Relaxed surfaces of CoTi2Te4 (P2/c)

Miller indices refer to the conventional cell with roughly a = 6.2 Å, b = 7.6 Å, c = 6.6 Å, beta = 90.3°. A slab's termination, or an adsorbate's site, needn't be the most stable one. Unless it was free, the lattice is the bulk crystal's, which may come from another functional.

A (100) slab (8 Co, 32 Te and 16 Ti atoms, net moment 4.4 μB), relaxed in r2SCAN:
56
Lattice="6.7718 0 0 0 15.5542 0 0 0 27.3264" pbc="T T F"
Te 0.927 14.095 8.168
Co 5.41 14.829 8.543
Co 1.364 0.891 8.564
Te 3.895 1.269 8.635
Te 4.074 12.641 8.724
Te 0.423 3.204 8.79
Te 3.881 5.123 8.811
Te 0.59 10.613 8.819
Te 0.56 6.962 8.874
Te 3.961 8.779 8.85
Ti 1.787 12.567 10.367
Ti 4.912 3.247 10.47
Ti 1.669 5.028 10.5
Ti 5.109 10.675 10.465
Ti 5.025 14.657 10.543
Ti 1.701 1.232 10.561
Ti 5.145 6.884 10.592
Ti 1.769 8.835 10.573
Te 6.289 12.721 12.006
Te 6.149 1.103 12.067
Te 2.911 10.814 12.146
Te 2.72 14.665 12.063
Te 2.819 3.142 12.216
Te 6.228 4.933 12.216
Te 2.838 6.896 12.241
Te 6.237 8.859 12.234
Co 5.061 14.632 13.631
Co 1.639 1.153 13.667
Co 5.103 6.855 13.695
Co 1.753 8.93 13.659
Te 3.927 1.082 15.092
Te 0.573 10.919 15.11
Te 3.936 12.71 15.111
Te 0.555 14.674 15.085
Te 0.481 3.037 15.181
Te 3.875 4.944 15.32
Te 0.672 6.888 15.263
Te 4.015 8.88 15.26
Ti 5.019 14.661 16.734
Ti 1.623 1.058 16.754
Ti 5.139 6.88 16.783
Ti 1.692 9.01 16.765
Ti 1.723 12.806 16.826
Ti 5.055 2.898 16.862
Ti 5.252 11.024 16.856
Ti 1.605 4.79 16.96
Te 6.203 1.002 18.476
Te 2.802 2.836 18.508
Te 2.969 10.981 18.536
Te 6.283 12.901 18.515
Te 2.832 14.739 18.452
Te 6.09 4.864 18.602
Te 6.269 9.046 18.692
Co 4.754 7.052 18.783
Co 2.028 8.668 18.762
Te 2.465 6.318 19.158

A (100) slab with H added as an adsorbate (8 Co, 1 H, 32 Te and 16 Ti atoms, net moment 5.3 μB), relaxed in r2SCAN with the first 30 atoms held:
57
Lattice="6.7718 0 0 0 15.5542 0 0 0 27.3264" pbc="T T F"
Te 0.927 14.095 6.918
Co 1.364 0.891 7.314
Co 5.41 14.829 7.293
Te 3.895 1.269 7.385
Te 0.423 3.204 7.54
Te 4.074 12.641 7.474
Te 3.881 5.123 7.561
Te 0.56 6.962 7.624
Te 3.961 8.779 7.6
Te 0.59 10.613 7.569
Ti 1.787 12.567 9.117
Ti 4.912 3.247 9.22
Ti 5.109 10.675 9.215
Ti 1.701 1.232 9.311
Ti 1.669 5.028 9.25
Ti 5.145 6.884 9.342
Ti 1.769 8.835 9.323
Ti 5.025 14.657 9.293
Te 6.149 1.103 10.817
Te 6.289 12.721 10.756
Te 2.72 14.665 10.813
Te 2.911 10.814 10.896
Te 2.819 3.142 10.966
Te 6.228 4.933 10.966
Te 2.838 6.896 10.991
Te 6.237 8.859 10.984
Co 1.639 1.153 12.417
Co 5.103 6.855 12.445
Co 1.753 8.93 12.409
Co 5.061 14.632 12.381
Te 3.938 1.095 13.846
Te 0.556 3.064 13.945
Te 3.966 4.871 13.919
Te 3.846 12.738 13.874
Te 0.529 14.68 13.858
Te 0.651 6.888 13.998
Te 4.06 8.89 14.015
Te 0.498 10.829 14.006
Ti 1.644 1.094 15.531
Ti 5.121 6.794 15.511
Ti 1.736 8.902 15.51
Ti 4.982 14.677 15.48
Ti 5.111 2.922 15.607
Ti 1.648 12.829 15.604
Ti 1.879 4.783 15.677
Ti 5.042 11.041 15.66
Te 6.21 1.014 17.228
Te 2.804 14.723 17.224
Te 2.889 2.86 17.299
Te 6.34 4.812 17.319
Te 6.181 12.973 17.282
Te 2.625 10.866 17.372
Te 3.041 6.823 17.495
Co 5.612 7.245 17.47
H 0.441 7.289 17.497
Co 1.252 8.653 17.476
Te 5.81 9.619 17.931

A (100) slab (8 Co, 32 Te and 16 Ti atoms, net moment 4.5 μB), relaxed in r2SCAN with the first 30 atoms held:
56
Lattice="6.7718 0 0 0 15.5542 0 0 0 27.3264" pbc="T T F"
Te 0.927 14.095 6.918
Co 1.364 0.891 7.314
Co 5.41 14.829 7.293
Te 3.895 1.269 7.385
Te 0.423 3.204 7.54
Te 4.074 12.641 7.474
Te 3.881 5.123 7.561
Te 0.56 6.962 7.624
Te 3.961 8.779 7.6
Te 0.59 10.613 7.569
Ti 1.787 12.567 9.117
Ti 4.912 3.247 9.22
Ti 5.109 10.675 9.215
Ti 1.701 1.232 9.311
Ti 1.669 5.028 9.25
Ti 5.145 6.884 9.342
Ti 1.769 8.835 9.323
Ti 5.025 14.657 9.293
Te 6.149 1.103 10.817
Te 6.289 12.721 10.756
Te 2.72 14.665 10.813
Te 2.911 10.814 10.896
Te 2.819 3.142 10.966
Te 6.228 4.933 10.966
Te 2.838 6.896 10.991
Te 6.237 8.859 10.984
Co 1.639 1.153 12.417
Co 5.103 6.855 12.445
Co 1.753 8.93 12.409
Co 5.061 14.632 12.381
Te 3.937 1.078 13.819
Te 3.911 12.729 13.838
Te 0.556 14.688 13.818
Te 0.511 3.037 13.92
Te 0.557 10.896 13.923
Te 3.93 4.908 13.994
Te 0.604 6.898 14.059
Te 4.008 8.864 14.064
Ti 1.655 1.059 15.502
Ti 1.688 8.995 15.538
Ti 5.042 14.677 15.474
Ti 5.058 2.857 15.591
Ti 1.711 4.77 15.643
Ti 5.084 6.78 15.587
Ti 5.136 11.064 15.597
Ti 1.714 12.87 15.562
Te 6.221 0.991 17.222
Te 2.846 14.764 17.203
Te 2.838 2.86 17.263
Te 6.257 4.726 17.342
Te 2.914 11.081 17.328
Te 6.263 12.901 17.254
Te 6.13 9.117 17.457
Te 2.705 6.597 17.551
Co 1.82 8.884 17.616
Co 5.14 6.894 17.815

A (100) slab with OH added as an adsorbate (8 Co, 1 H, 1 O, 32 Te and 16 Ti atoms, net moment 5.2 μB), relaxed in r2SCAN with the first 30 atoms held:
58
Lattice="6.7718 0 0 0 15.5542 0 0 0 27.3264" pbc="T T F"
Te 0.927 14.095 6.918
Co 1.364 0.891 7.314
Co 5.41 14.829 7.293
Te 3.895 1.269 7.385
Te 0.423 3.204 7.54
Te 4.074 12.641 7.474
Te 3.881 5.123 7.561
Te 0.56 6.962 7.624
Te 3.961 8.779 7.6
Te 0.59 10.613 7.569
Ti 1.787 12.567 9.117
Ti 4.912 3.247 9.22
Ti 5.109 10.675 9.215
Ti 1.701 1.232 9.311
Ti 1.669 5.028 9.25
Ti 5.145 6.884 9.342
Ti 1.769 8.835 9.323
Ti 5.025 14.657 9.293
Te 6.149 1.103 10.817
Te 6.289 12.721 10.756
Te 2.72 14.665 10.813
Te 2.911 10.814 10.896
Te 2.819 3.142 10.966
Te 6.228 4.933 10.966
Te 2.838 6.896 10.991
Te 6.237 8.859 10.984
Co 1.639 1.153 12.417
Co 5.103 6.855 12.445
Co 1.753 8.93 12.409
Co 5.061 14.632 12.381
Te 0.433 3.001 13.831
Te 0.538 14.681 13.826
Te 3.921 1.112 13.866
Te 0.631 10.864 13.904
Te 3.945 12.716 13.893
Te 3.895 4.99 14.038
Te 0.582 6.924 13.98
Te 4.05 8.913 14.022
Ti 1.602 1.082 15.51
Ti 4.99 14.702 15.482
Ti 5.107 3.05 15.616
Ti 1.438 4.7 15.589
Ti 5.159 6.91 15.633
Ti 1.775 9.018 15.635
Ti 5.3 10.993 15.605
Ti 1.659 12.863 15.566
Te 2.66 6.704 16.973
Te 6.169 1.045 17.207
Te 2.766 2.937 17.212
Te 2.962 11.011 17.233
Te 2.808 14.779 17.206
Te 6.252 12.922 17.27
Te 6.121 4.96 17.426
Te 6.37 9.066 17.433
Co 4.825 7.185 18.186
Co 2.149 8.822 18.222
O 3.636 8.242 19.388
H 4.061 8.929 19.912

A (100) slab with OH added as an adsorbate (8 Co, 1 H, 1 O, 32 Te and 16 Ti atoms, net moment 3.5 μB), relaxed in r2SCAN with the first 30 atoms held:
58
Lattice="6.7718 0 0 0 15.5542 0 0 0 27.3264" pbc="T T F"
Te 0.927 14.095 6.918
Co 1.364 0.891 7.314
Co 5.41 14.829 7.293
Te 3.895 1.269 7.385
Te 0.423 3.204 7.54
Te 4.074 12.641 7.474
Te 3.881 5.123 7.561
Te 0.56 6.962 7.624
Te 3.961 8.779 7.6
Te 0.59 10.613 7.569
Ti 1.787 12.567 9.117
Ti 4.912 3.247 9.22
Ti 5.109 10.675 9.215
Ti 1.701 1.232 9.311
Ti 1.669 5.028 9.25
Ti 5.145 6.884 9.342
Ti 1.769 8.835 9.323
Ti 5.025 14.657 9.293
Te 6.149 1.103 10.817
Te 6.289 12.721 10.756
Te 2.72 14.665 10.813
Te 2.911 10.814 10.896
Te 2.819 3.142 10.966
Te 6.228 4.933 10.966
Te 2.838 6.896 10.991
Te 6.237 8.859 10.984
Co 1.639 1.153 12.417
Co 5.103 6.855 12.445
Co 1.753 8.93 12.409
Co 5.061 14.632 12.381
Te 3.938 1.087 13.825
Te 0.556 14.687 13.832
Te 0.519 3.045 13.922
Te 0.555 10.878 13.943
Te 3.905 12.729 13.851
Te 3.943 4.924 13.974
Te 0.581 6.885 14.045
Te 4.004 8.854 14.035
Ti 1.657 1.076 15.506
Ti 1.705 8.945 15.533
Ti 5.037 14.691 15.478
Ti 5.071 2.899 15.592
Ti 1.745 4.82 15.623
Ti 5.1 11.012 15.597
Ti 1.706 12.842 15.572
Ti 5.049 6.767 15.699
Te 6.216 1 17.218
Te 6.244 12.87 17.239
Te 2.836 14.765 17.201
Te 2.839 2.888 17.255
Te 6.26 4.791 17.29
Te 6.084 8.972 17.334
Te 2.892 11.076 17.341
Te 2.769 6.66 17.455
Co 1.768 8.898 17.654
Co 5.142 6.818 18.371
O 5.327 7.007 20.139
H 5.002 6.319 20.727

A (100) slab with OH added as an adsorbate (8 Co, 1 H, 1 O, 32 Te and 16 Ti atoms, net moment 3.2 μB), relaxed in r2SCAN with the first 30 atoms held:
58
Lattice="6.7718 0 0 0 15.5542 0 0 0 27.3264" pbc="T T F"
Te 0.927 14.095 6.918
Co 1.364 0.891 7.314
Co 5.41 14.829 7.293
Te 3.895 1.269 7.385
Te 0.423 3.204 7.54
Te 4.074 12.641 7.474
Te 3.881 5.123 7.561
Te 0.56 6.962 7.624
Te 3.961 8.779 7.6
Te 0.59 10.613 7.569
Ti 1.787 12.567 9.117
Ti 4.912 3.247 9.22
Ti 5.109 10.675 9.215
Ti 1.701 1.232 9.311
Ti 1.669 5.028 9.25
Ti 5.145 6.884 9.342
Ti 1.769 8.835 9.323
Ti 5.025 14.657 9.293
Te 6.149 1.103 10.817
Te 6.289 12.721 10.756
Te 2.72 14.665 10.813
Te 2.911 10.814 10.896
Te 2.819 3.142 10.966
Te 6.228 4.933 10.966
Te 2.838 6.896 10.991
Te 6.237 8.859 10.984
Co 1.639 1.153 12.417
Co 5.103 6.855 12.445
Co 1.753 8.93 12.409
Co 5.061 14.632 12.381
Te 3.955 1.066 13.836
Te 4.073 8.927 13.813
Te 3.868 12.735 13.776
Te 0.538 14.641 13.824
Te 0.602 3.087 14.009
Te 0.521 10.75 14.009
Te 4.018 4.979 14.081
Te 0.71 7.072 14.191
Ti 1.609 1.078 15.452
Ti 5.034 10.986 15.494
Ti 1.617 12.779 15.533
Ti 4.95 14.604 15.483
Ti 5.132 2.83 15.625
Ti 5.03 6.987 15.603
Ti 2.202 9.083 15.77
Ti 2.099 5.458 16.045
O 2.659 11.154 16.267
Te 6.246 0.918 17.209
Te 2.928 2.917 17.192
Co 2.954 7.059 17.159
H 2.8 11.273 17.219
Te 6.186 12.736 17.236
Te 2.786 14.656 17.189
Te 6.471 4.72 17.286
Co 5.414 6.932 17.739
Te 4.424 9.247 17.695
Te 0.83 8.124 17.956
Te 3.64 5.804 19.073

A (100) slab (8 Co, 32 Te and 16 Ti atoms, net moment 6 μB), relaxed in r2SCAN with the first 30 atoms held:
56
Lattice="6.7718 0 0 0 15.5542 0 0 0 27.3264" pbc="T T F"
Te 0.927 14.095 6.918
Co 1.364 0.891 7.314
Co 5.41 14.829 7.293
Te 3.895 1.269 7.385
Te 0.423 3.204 7.54
Te 4.074 12.641 7.474
Te 3.881 5.123 7.561
Te 0.56 6.962 7.624
Te 3.961 8.779 7.6
Te 0.59 10.613 7.569
Ti 1.787 12.567 9.117
Ti 4.912 3.247 9.22
Ti 5.109 10.675 9.215
Ti 1.701 1.232 9.311
Ti 1.669 5.028 9.25
Ti 5.145 6.884 9.342
Ti 1.769 8.835 9.323
Ti 5.025 14.657 9.293
Te 6.149 1.103 10.817
Te 6.289 12.721 10.756
Te 2.72 14.665 10.813
Te 2.911 10.814 10.896
Te 2.819 3.142 10.966
Te 6.228 4.933 10.966
Te 2.838 6.896 10.991
Te 6.237 8.859 10.984
Co 1.639 1.153 12.417
Co 5.103 6.855 12.445
Co 1.753 8.93 12.409
Co 5.061 14.632 12.381
Te 3.935 1.081 13.825
Te 3.903 12.735 13.837
Te 0.549 14.688 13.813
Te 0.505 3.034 13.908
Te 0.558 10.888 13.915
Te 3.92 4.911 13.992
Te 0.617 6.931 14.052
Te 3.98 8.867 14.097
Ti 1.664 1.058 15.513
Ti 5.044 14.68 15.475
Ti 5.069 2.872 15.588
Ti 1.665 4.767 15.632
Ti 5.116 6.757 15.57
Ti 1.656 9.041 15.555
Ti 5.134 11.081 15.584
Ti 1.683 12.893 15.56
Te 6.212 0.996 17.221
Te 2.836 14.754 17.212
Te 2.831 2.886 17.258
Te 2.896 11.054 17.31
Te 6.24 12.905 17.264
Te 6.254 4.719 17.356
Te 6.101 9.139 17.447
Te 2.718 6.683 17.481
Co 5.152 6.9 17.782
Co 1.764 8.913 17.869
